Relaxed surfaces of AlPd5Au4 (Cmmm)

Miller indices refer to the conventional cell with roughly a = 4.0 Å, b = 19.4 Å, c = 4.0 Å. A slab's termination, or an adsorbate's site, needn't be the most stable one. Unless it was free, the lattice is the bulk crystal's, which may come from another functional.

A (010) slab (1 Al, 4 Au and 5 Pd atoms), relaxed in r2SCAN:
10
Lattice="4.0732 0 0 0 4.0565 0 0 0 21.7429" pbc="T T F"
Au 0 0 7.147
Au 2.037 2.028 7.152
Pd 2.037 0 9.134
Pd 0 2.028 9.138
Al 0 0 10.871
Pd 2.037 2.028 10.871
Pd 2.037 0 12.609
Pd 0 2.028 12.605
Au 0 0 14.596
Au 2.037 2.028 14.591

A (010) slab with O added as an adsorbate (4 Al, 16 Au, 1 O and 20 Pd atoms), relaxed in r2SCAN with the first 24 atoms held:
41
Lattice="-8.1464 0 0 -4.0732 -8.1129 0 0 0 21.7429" pbc="T T F"
Au -10.183 -6.085 5.902
Au -6.11 -6.085 5.902
Au -8.146 -4.056 5.897
Au -4.073 -4.056 5.897
Au -6.11 -2.028 5.902
Au -2.037 -2.028 5.902
Au -4.073 0 5.897
Au 0 0 5.897
Pd -8.146 -6.085 7.888
Pd -4.073 -6.085 7.888
Pd -6.11 -4.056 7.884
Pd -2.037 -4.056 7.884
Pd -8.146 -2.028 7.888
Pd -4.073 -2.028 7.888
Pd -6.11 0 7.884
Pd -2.037 0 7.884
Pd -10.183 -6.085 9.621
Pd -6.11 -6.085 9.621
Al -8.146 -4.056 9.621
Al -4.073 -4.056 9.621
Pd -6.11 -2.028 9.621
Pd -2.037 -2.028 9.621
Al -4.073 0 9.621
Al 0 0 9.621
Pd -8.145 -6.088 11.346
Pd -4.075 -6.085 11.346
Pd -8.148 -2.027 11.346
Pd -4.072 -2.025 11.346
Pd -2.038 0 11.318
Pd -6.111 -4.066 11.38
Pd -2.038 -4.047 11.38
Pd -6.112 0 11.406
Au -10.181 -6.051 13.345
Au -8.146 -4.056 13.329
Au -4.073 -4.057 13.329
Au -6.108 -2.062 13.345
Au -8.064 0 13.346
Au -4.152 0 13.345
Au -6.113 -6.018 13.364
Au -2.04 -2.095 13.364
O -2.008 0 14.213

A (010) slab with O added as an adsorbate (4 Al, 16 Au, 1 O and 20 Pd atoms), relaxed in r2SCAN with the first 24 atoms held:
41
Lattice="-8.1464 0 0 -4.0732 -8.1129 0 0 0 21.7429" pbc="T T F"
Au -10.183 -6.085 5.902
Au -6.11 -6.085 5.902
Au -8.146 -4.056 5.897
Au -4.073 -4.056 5.897
Au -6.11 -2.028 5.902
Au -2.037 -2.028 5.902
Au -4.073 0 5.897
Au 0 0 5.897
Pd -8.146 -6.085 7.888
Pd -4.073 -6.085 7.888
Pd -6.11 -4.056 7.884
Pd -2.037 -4.056 7.884
Pd -8.146 -2.028 7.888
Pd -4.073 -2.028 7.888
Pd -6.11 0 7.884
Pd -2.037 0 7.884
Pd -10.183 -6.085 9.621
Pd -6.11 -6.085 9.621
Al -8.146 -4.056 9.621
Al -4.073 -4.056 9.621
Pd -6.11 -2.028 9.621
Pd -2.037 -2.028 9.621
Al -4.073 0 9.621
Al 0 0 9.621
Pd -8.146 -6.079 11.313
Pd -6.08 -4.059 11.349
Pd -2.066 -4.059 11.349
Pd -10.204 -8.109 11.353
Pd -6.088 -8.109 11.353
Pd -4.073 -6.089 11.425
Pd -8.146 -2.073 11.372
Pd -4.073 -1.982 11.379
Au -8.146 -3.996 13.343
Au -4.073 -4.019 13.339
Au -6.111 -2.034 13.346
Au -2.035 -2.034 13.346
Au -8.146 -0.043 13.335
Au -10.241 -6.078 13.36
Au -6.052 -6.078 13.36
Au -4.073 -0.077 13.358
O -8.146 -6.14 14.244

A (010) slab with O added as an adsorbate (4 Al, 16 Au, 1 O and 20 Pd atoms), relaxed in r2SCAN with the first 24 atoms held:
41
Lattice="-8.1464 0 0 -4.0732 -8.1129 0 0 0 21.7429" pbc="T T F"
Au -10.183 -6.085 5.902
Au -6.11 -6.085 5.902
Au -8.146 -4.056 5.897
Au -4.073 -4.056 5.897
Au -6.11 -2.028 5.902
Au -2.037 -2.028 5.902
Au -4.073 0 5.897
Au 0 0 5.897
Pd -8.146 -6.085 7.888
Pd -4.073 -6.085 7.888
Pd -6.11 -4.056 7.884
Pd -2.037 -4.056 7.884
Pd -8.146 -2.028 7.888
Pd -4.073 -2.028 7.888
Pd -6.11 0 7.884
Pd -2.037 0 7.884
Pd -10.183 -6.085 9.621
Pd -6.11 -6.085 9.621
Al -8.146 -4.056 9.621
Al -4.073 -4.056 9.621
Pd -6.11 -2.028 9.621
Pd -2.037 -2.028 9.621
Al -4.073 0 9.621
Al 0 0 9.621
Pd -2.048 -4.057 11.344
Pd -8.148 -2.024 11.335
Pd -10.162 -8.109 11.359
Pd -6.114 -8.1 11.379
Pd -8.134 -6.076 11.372
Pd -4.083 -6.094 11.363
Pd -6.077 -4.071 11.359
Pd -4.073 -2.003 11.351
Au -10.209 -6.07 13.322
Au -8.176 -4.038 13.321
Au -4.055 -4.025 13.316
Au -6.143 -2.075 13.314
Au -2.023 -2.045 13.328
Au -8.107 -0.025 13.321
Au -4.194 -0.135 13.434
Au -6.012 -5.968 13.451
O -7.117 -7.141 14.645

A (010) slab with O2H added as an adsorbate (4 Al, 16 Au, 1 H, 2 O and 20 Pd atoms), relaxed in r2SCAN with the first 24 atoms held:
43
Lattice="-8.1464 0 0 -4.0732 -8.1129 0 0 0 21.7429" pbc="T T F"
Au -10.183 -6.085 5.902
Au -6.11 -6.085 5.902
Au -8.146 -4.056 5.897
Au -4.073 -4.056 5.897
Au -6.11 -2.028 5.902
Au -2.037 -2.028 5.902
Au -4.073 0 5.897
Au 0 0 5.897
Pd -8.146 -6.085 7.888
Pd -4.073 -6.085 7.888
Pd -6.11 -4.056 7.884
Pd -2.037 -4.056 7.884
Pd -8.146 -2.028 7.888
Pd -4.073 -2.028 7.888
Pd -6.11 0 7.884
Pd -2.037 0 7.884
Pd -10.183 -6.085 9.621
Pd -6.11 -6.085 9.621
Al -8.146 -4.056 9.621
Al -4.073 -4.056 9.621
Pd -6.11 -2.028 9.621
Pd -2.037 -2.028 9.621
Al -4.073 0 9.621
Al 0 0 9.621
Pd -10.187 -8.112 11.342
Pd -8.146 -6.063 11.338
Pd -4.068 -6.049 11.363
Pd -6.068 -4.055 11.363
Pd -2.046 -4.04 11.382
Pd -8.151 -2.046 11.354
Pd -4.06 -2.023 11.372
Pd -2.019 -0.009 11.352
Au -12.183 -8.065 13.329
Au -10.154 -6.1 13.328
Au -6.158 -6.142 13.324
Au -8.121 -4.07 13.332
Au -6.138 -2.008 13.324
Au -4.085 -0.009 13.329
Au -4.202 -4.164 13.41
Au -1.939 -1.938 13.384
O -3.178 -3.091 14.97
H -9.714 -3.99 15.436
O -2.463 -3.993 15.824

A (010) slab with O2H added as an adsorbate (4 Al, 16 Au, 1 H, 2 O and 20 Pd atoms), relaxed in r2SCAN with the first 24 atoms held:
43
Lattice="-8.1464 0 0 -4.0732 -8.1129 0 0 0 21.7429" pbc="T T F"
Au -10.183 -6.085 5.902
Au -6.11 -6.085 5.902
Au -8.146 -4.056 5.897
Au -4.073 -4.056 5.897
Au -6.11 -2.028 5.902
Au -2.037 -2.028 5.902
Au -4.073 0 5.897
Au 0 0 5.897
Pd -8.146 -6.085 7.888
Pd -4.073 -6.085 7.888
Pd -6.11 -4.056 7.884
Pd -2.037 -4.056 7.884
Pd -8.146 -2.028 7.888
Pd -4.073 -2.028 7.888
Pd -6.11 0 7.884
Pd -2.037 0 7.884
Pd -10.183 -6.085 9.621
Pd -6.11 -6.085 9.621
Al -8.146 -4.056 9.621
Al -4.073 -4.056 9.621
Pd -6.11 -2.028 9.621
Pd -2.037 -2.028 9.621
Al -4.073 0 9.621
Al 0 0 9.621
Pd -8.145 -6.119 11.346
Pd -10.173 -4.055 11.342
Pd -6.117 -4.064 11.349
Pd -4.076 -1.994 11.34
Pd -6.09 -8.1 11.375
Pd -4.082 -6.092 11.369
Pd -8.148 -1.997 11.372
Pd -6.164 0 11.383
Au -10.154 -6.055 13.328
Au -6.165 -6.018 13.35
Au -4.059 -4.067 13.318
Au -8.17 -4.02 13.332
Au -6.068 -2.077 13.333
Au -2.07 -2.039 13.324
Au -4.089 -0.005 13.33
Au -8.072 -0.05 13.414
O -4.437 -7.87 15.431
O -5.554 -6.998 15.621
H -6.28 -7.627 15.768
